Relaxed structures: R-3c LaAlO3(10-14) on F-43m SiGe(110)

1 cell of LaAlO3(10-14) on 2 of SiGe(110), with [1-210] along [001]; the film is strained by +3.5% and +3.4% in the plane and −1.4% along its normal. The learned potential PET-MAD placed the film on the substrate, for up to three pairs of terminations. DFT then relaxed up to 6 Å on each side of the interface, with the rest of the substrate held and the rest of the film rigid, and the same atoms of each slab alone.

The strained slab of R-3c LaAlO3(10-14) alone (14 Al, 14 La and 42 O atoms), relaxed in r2SCAN+rVV10:
70
Lattice="0 5.5305 0 -7.8213 0 0 0 0 32" pbc="T T F"
O -1.907 2.926 7.082
O -5.905 2.943 7.152
La -3.9 1.985 7.986
La -7.819 1.893 8.062
O -0.002 4.774 8.091
Al -5.906 4.414 8.228
Al -1.904 4.385 8.193
O -3.895 4.454 8.191
O -5.76 0.562 9.127
O -2.049 0.484 9.228
O -1.781 3.261 9.584
O -6.01 3.357 9.692
O -7.811 1.587 10.733
Al -5.861 1.795 10.727
Al -1.95 1.818 10.726
O -3.911 1.961 10.686
La -3.879 4.605 10.707
La -0.018 4.601 10.783
O -5.726 0.262 11.89
O -2.09 0.427 12.037
O -1.831 3.186 12.062
O -5.974 2.998 12.226
La -3.914 1.8 13.369
La -0.002 1.794 13.371
O -3.907 4.383 13.38
Al -5.866 4.563 13.37
Al -1.955 4.564 13.37
O -0.004 4.745 13.358
O -5.754 0.527 14.577
O -1.822 3.065 14.58
O -2.074 0.304 14.794
O -6.002 3.297 14.794
O -0.004 1.617 16.012
Al -5.873 1.798 16.002
Al -1.963 1.798 16.002
O -3.922 1.98 15.989
La -3.92 4.559 16.003
La -0.011 4.566 16
O -5.74 0.3 17.212
O -1.851 3.292 17.209
O -2.099 0.532 17.426
O -5.992 3.069 17.425
La -3.929 1.8 18.632
La -0.017 1.794 18.634
O -3.922 4.383 18.643
Al -5.881 4.563 18.633
Al -1.97 4.564 18.633
O -0.019 4.745 18.62
O -1.85 2.995 19.769
O -6.012 3.185 19.933
O -5.764 0.426 19.952
O -2.093 0.261 20.11
La -7.818 4.606 21.217
O -0.025 1.597 21.269
Al -5.889 1.816 21.273
Al -1.973 1.798 21.27
O -3.927 1.948 21.288
La -3.967 4.616 21.289
O -1.839 3.36 22.305
O -6.043 3.261 22.412
O -5.788 0.484 22.752
O -2.075 0.57 22.876
Al -5.93 4.399 23.802
Al -1.931 4.431 23.767
O -3.948 4.454 23.8
La -0.02 1.923 23.929
O -0.012 4.766 23.894
La -3.934 2.015 24.003
O -5.932 2.932 24.921
O -1.932 2.958 24.853

The interface (14 Al, 24 Ge, 4 H, 14 La, 42 O and 24 Si atoms), relaxed in r2SCAN+rVV10:
122
Lattice="0 5.5305 0 -7.8213 0 0 0 0 56" pbc="T T F"
H -5.859 3.64 6.95
H -1.949 3.64 6.95
H -7.807 0.519 6.979
H -3.897 0.519 6.979
Si -7.814 1.399 8.187
Si -3.903 1.399 8.187
Ge -5.858 2.748 8.202
Ge -1.948 2.748 8.202
Ge -7.814 0.002 10.122
Ge -3.903 0.002 10.122
Si -5.86 4.153 10.121
Si -1.95 4.153 10.121
Si -7.819 1.384 12.075
Si -3.908 1.384 12.075
Ge -5.862 2.767 12.076
Ge -1.952 2.767 12.076
Ge -3.911 0 14.03
Ge 0 0 14.03
Si -5.866 4.148 14.03
Si -1.955 4.148 14.03
Si -3.911 1.383 15.986
Si 0 1.383 15.986
Ge -5.866 2.765 15.986
Ge -1.955 2.765 15.986
Ge -3.911 0 17.941
Ge 0 0 17.941
Si -5.866 4.148 17.941
Si -1.955 4.148 17.941
Si -3.911 1.383 19.896
Si 0 1.383 19.896
Ge -5.866 2.765 19.896
Ge -1.955 2.765 19.896
Ge -3.911 0 21.852
Ge 0 0 21.852
Si -5.866 4.148 21.852
Si -1.955 4.148 21.852
Si -3.911 1.383 23.807
Si 0 1.383 23.807
Ge -5.866 2.765 23.807
Ge -1.955 2.765 23.807
Ge -3.9 0.006 25.774
Si -1.961 4.138 25.776
Si -5.861 4.159 25.753
Ge -0.011 5.523 25.755
Si -7.821 1.374 27.695
Si -3.919 1.406 27.738
Ge -5.886 2.76 27.68
Ge -1.945 2.773 27.76
Ge -4.04 5.358 29.563
Ge -7.727 0.184 29.739
Si -5.958 3.974 29.723
Si -1.753 4.247 29.668
O -1.329 3.399 31.105
O -4.722 0.757 31.183
La -6.783 2.059 32.166
La -2.935 1.954 32.292
Al -0.988 4.728 32.417
Al -4.915 4.867 32.387
O -6.88 4.62 32.515
O -2.928 4.961 32.514
O -0.887 0.848 33.342
O -4.791 3.219 33.336
O -5.044 0.52 33.778
O -1.088 3.526 33.781
O -2.958 1.86 34.887
Al -4.923 2.007 34.912
Al -0.981 2.029 34.9
O -6.859 2.182 34.94
La -6.865 4.773 34.94
La -2.948 4.783 34.944
O -0.907 0.493 36.074
O -4.795 3.542 36.077
O -5.012 0.782 36.377
O -1.131 3.252 36.372
La -2.966 2.014 37.549
O -6.878 4.599 37.537
Al -4.918 4.782 37.55
Al -1.008 4.781 37.55
La -6.876 2.019 37.551
O -2.959 4.962 37.56
O -0.874 0.748 38.76
O -4.806 3.287 38.757
O -5.054 0.516 38.974
O -1.126 3.51 38.973
O -2.974 1.834 40.169
Al -4.926 2.015 40.181
Al -1.015 2.016 40.181
O -6.877 2.196 40.191
La -6.885 4.779 40.18
La -2.973 4.785 40.182
O -0.903 0.521 41.388
O -4.792 3.514 41.391
O -5.044 0.744 41.605
O -1.151 3.282 41.605
La -6.891 2.019 42.814
La -2.981 2.014 42.811
O -6.892 4.599 42.8
Al -4.933 4.782 42.813
Al -1.022 4.781 42.813
O -2.974 4.962 42.822
O -0.921 0.823 43.944
O -4.847 3.206 43.942
O -5.037 0.471 44.299
O -1.116 3.559 44.3
Al -4.94 2.017 45.445
Al -1.028 2.014 45.445
La -6.9 4.766 45.437
La -2.985 4.799 45.436
O -2.989 1.891 45.463
O -6.899 2.139 45.474
O -0.967 0.456 46.464
O -4.87 3.575 46.464
O -5.019 0.773 47.072
O -1.113 3.26 47.07
Al -4.933 4.559 47.972
O -6.915 4.676 48.032
O -3.003 4.886 48.037
Al -1.026 5.006 47.974
La -3.006 1.982 48.142
La -6.916 2.057 48.141
O -0.997 0.953 49.036
O -4.908 3.08 49.036

The strained slab of R-3c LaAlO3(10-14) alone (14 Al, 14 La and 42 O atoms), relaxed in r2SCAN+rVV10:
70
Lattice="0 5.5305 0 -7.8213 0 0 0 0 30.72" pbc="T T F"
O -4.934 0.957 6.503
O -1.024 3.091 6.503
La -2.937 1.998 7.387
La -6.847 2.05 7.387
O -6.851 4.706 7.496
O -2.94 4.874 7.501
Al -1 4.563 7.563
Al -4.913 5.016 7.563
O -0.927 0.784 8.462
O -4.842 3.266 8.461
O -4.971 0.46 9.072
O -1.055 3.59 9.072
O -2.952 1.905 10.053
Al -4.91 2.022 10.089
Al -1.001 2.028 10.089
O -6.862 2.144 10.064
La -6.861 4.776 10.101
La -2.949 4.807 10.1
O -0.914 0.48 11.231
O -4.814 3.571 11.232
O -5.004 0.832 11.591
O -1.107 3.217 11.589
La -6.875 2.028 12.729
La -2.966 2.022 12.726
O -6.877 4.608 12.715
Al -4.918 4.79 12.728
Al -1.007 4.79 12.728
O -2.958 4.971 12.738
O -0.873 0.757 13.938
O -4.805 3.296 13.935
O -5.053 0.525 14.152
O -1.125 3.518 14.151
O -2.974 1.843 15.347
Al -4.925 2.024 15.359
Al -1.014 2.025 15.359
O -6.876 2.205 15.369
La -6.884 4.788 15.358
La -2.972 4.794 15.36
O -0.902 0.53 16.566
O -4.791 3.522 16.569
O -5.043 0.753 16.783
O -1.15 3.29 16.783
La -6.89 2.028 17.992
La -2.981 2.022 17.989
O -6.892 4.608 17.978
Al -4.933 4.79 17.991
Al -1.021 4.79 17.991
O -2.973 4.971 18
O -0.92 0.832 19.122
O -4.846 3.215 19.12
O -5.036 0.48 19.477
O -1.115 3.568 19.478
O -2.989 1.9 20.64
Al -4.94 2.026 20.623
Al -1.027 2.023 20.623
La -6.899 4.775 20.615
La -2.985 4.808 20.614
O -6.898 2.148 20.652
O -0.967 0.465 21.642
O -4.869 3.583 21.642
O -5.019 0.782 22.249
O -1.112 3.269 22.248
Al -4.932 4.567 23.15
O -6.914 4.685 23.209
O -3.002 4.894 23.215
Al -1.025 5.015 23.152
La -3.005 1.991 23.32
La -6.915 2.066 23.319
O -0.996 0.962 24.214
O -4.907 3.089 24.214

The interface (14 Al, 24 Ge, 4 H, 14 La, 42 O and 24 Si atoms), relaxed in r2SCAN+rVV10:
122
Lattice="0 5.5305 0 -7.8213 0 0 0 0 56" pbc="T T F"
H -7.807 0.519 6.947
H -3.897 0.519 6.947
H -5.859 3.64 6.917
H -1.949 3.64 6.917
Si -7.814 1.399 8.154
Si -3.903 1.399 8.154
Ge -5.858 2.748 8.169
Ge -1.948 2.748 8.169
Ge -7.814 0.002 10.089
Ge -3.903 0.002 10.089
Si -5.86 4.153 10.089
Si -1.95 4.153 10.089
Si -7.819 1.384 12.042
Si -3.908 1.384 12.042
Ge -5.862 2.767 12.044
Ge -1.952 2.767 12.044
Ge -3.911 0 13.998
Ge 0 0 13.998
Si -5.866 4.148 13.998
Si -1.955 4.148 13.998
Si -3.911 1.383 15.953
Si 0 1.383 15.953
Ge -5.866 2.765 15.953
Ge -1.955 2.765 15.953
Ge -3.911 0 17.908
Ge 0 0 17.908
Si -5.866 4.148 17.908
Si -1.955 4.148 17.908
Si -3.911 1.383 19.864
Si 0 1.383 19.864
Ge -5.866 2.765 19.864
Ge -1.955 2.765 19.864
Ge -3.911 0 21.819
Ge 0 0 21.819
Si -5.866 4.148 21.819
Si -1.955 4.148 21.819
Si -3.911 1.383 23.774
Si 0 1.383 23.774
Ge -5.866 2.765 23.774
Ge -1.955 2.765 23.774
Ge -0.001 0.01 25.74
Si -5.882 4.143 25.738
Si -1.952 4.151 25.736
Ge -3.922 5.516 25.713
Si -3.923 1.381 27.638
Si -0.023 1.398 27.709
Ge -5.87 2.766 27.712
Ge -1.989 2.765 27.686
Ge -0.128 5.35 29.536
Si -5.667 4.239 29.61
Ge -3.851 0.207 29.682
Si -2.075 3.993 29.74
O -5.227 3.397 31.046
O -0.754 0.756 31.128
La -3.067 2.012 32.18
La -7.01 2.108 32.292
Al -1.107 4.904 32.349
Al -5.014 4.724 32.382
O -6.995 4.599 32.5
O -3.074 5.025 32.495
O -5.184 0.76 33.418
O -1.254 3.314 33.431
O -4.829 3.422 33.621
O -1.004 0.625 33.679
O -3.077 1.84 34.935
Al -1.133 2.019 34.898
Al -5.008 2.081 34.894
O -6.981 2.254 34.889
La -6.985 4.84 34.929
La -3.045 4.806 34.912
O -5.168 0.696 36.219
O -0.967 0.65 36.213
O -1.249 3.42 36.214
O -4.888 3.474 36.189
La -6.986 2.058 37.536
La -3.077 2.052 37.533
O -6.988 4.638 37.522
Al -5.029 4.82 37.535
Al -1.118 4.819 37.535
O -3.069 5 37.544
O -0.984 0.787 38.745
O -4.916 3.325 38.742
O -5.164 0.555 38.959
O -1.236 3.548 38.958
O -3.085 1.873 40.154
Al -5.036 2.054 40.166
Al -1.125 2.055 40.166
O -6.987 2.235 40.176
La -6.995 4.817 40.165
La -3.083 4.823 40.167
O -1.013 0.56 41.373
O -4.902 3.552 41.376
O -5.154 0.783 41.59
O -1.261 3.32 41.59
La -7.001 2.058 42.798
La -3.092 2.052 42.796
O -7.003 4.638 42.785
Al -5.044 4.82 42.798
Al -1.133 4.819 42.797
O -3.084 5 42.807
O -5.177 0.726 44.054
O -1.249 3.378 44.054
O -1.002 0.633 44.166
O -4.925 3.473 44.163
O -3.08 1.886 45.444
Al -5.043 2.023 45.434
Al -1.131 2.083 45.434
La -7.016 4.824 45.431
La -3.104 4.818 45.43
O -6.989 2.219 45.46
O -5.133 0.525 46.516
O -1.233 3.579 46.519
O -1.019 0.772 47.008
O -4.923 3.332 47.009
Al -1.138 4.579 47.993
Al -5.044 5.056 47.993
La -3.059 2.013 48.128
La -6.969 2.097 48.127
O -6.974 4.684 48.051
O -3.062 4.95 48.061
O -5.084 1.011 49.054
O -1.169 3.09 49.056

The strained slab of R-3c LaAlO3(10-14) alone (14 Al, 14 La and 42 O atoms), relaxed in r2SCAN+rVV10:
70
Lattice="0 5.5305 0 -7.8213 0 0 0 0 32" pbc="T T F"
O -1.135 1.024 7.108
O -5.044 3.113 7.109
La -3.152 2.034 8.027
La -7.063 2.103 8.026
O -7.056 4.712 8.101
O -3.145 4.955 8.109
Al -5.076 4.592 8.168
Al -1.162 5.076 8.168
O -5.191 0.792 9.148
O -1.274 3.346 9.147
O -1.066 0.539 9.642
O -4.987 3.599 9.643
O -3.128 1.896 10.694
Al -1.167 2.035 10.729
Al -5.076 2.102 10.728
O -7.038 2.239 10.71
La -7.026 4.835 10.735
La -3.115 4.833 10.734
O -5.194 0.651 11.995
O -1.296 3.486 11.992
O -1.036 0.736 12.104
O -4.927 3.402 12.104
La -7.032 2.071 13.37
La -3.122 2.065 13.368
O -7.033 4.651 13.357
Al -5.074 4.833 13.369
Al -1.163 4.832 13.369
O -3.115 5.013 13.379
O -1.03 0.8 14.579
O -4.962 3.338 14.576
O -5.21 0.568 14.793
O -1.282 3.561 14.793
O -3.13 1.885 15.988
Al -5.081 2.067 16.001
Al -1.171 2.067 16.001
O -7.033 2.248 16.011
La -7.04 4.83 15.999
La -3.128 4.836 16.002
O -1.059 0.573 17.208
O -4.948 3.565 17.21
O -5.2 0.796 17.424
O -1.307 3.333 17.425
La -7.046 2.071 18.633
La -3.137 2.065 18.631
O -7.048 4.651 18.62
Al -5.089 4.833 18.632
Al -1.178 4.832 18.632
O -3.13 5.013 18.642
O -5.223 0.739 19.888
O -1.294 3.391 19.889
O -1.047 0.646 20
O -4.97 3.486 19.998
O -3.126 1.899 21.279
Al -5.089 2.036 21.268
Al -1.176 2.096 21.268
O -7.034 2.232 21.295
La -7.061 4.837 21.266
La -3.15 4.831 21.265
O -5.178 0.538 22.35
O -1.279 3.592 22.354
O -1.064 0.785 22.843
O -4.968 3.345 22.844
Al -1.183 4.592 23.828
Al -5.089 5.069 23.828
O -7.019 4.697 23.886
O -3.108 4.963 23.895
La -3.104 2.026 23.962
La -7.014 2.11 23.962
O -5.13 1.024 24.889
O -1.215 3.103 24.891
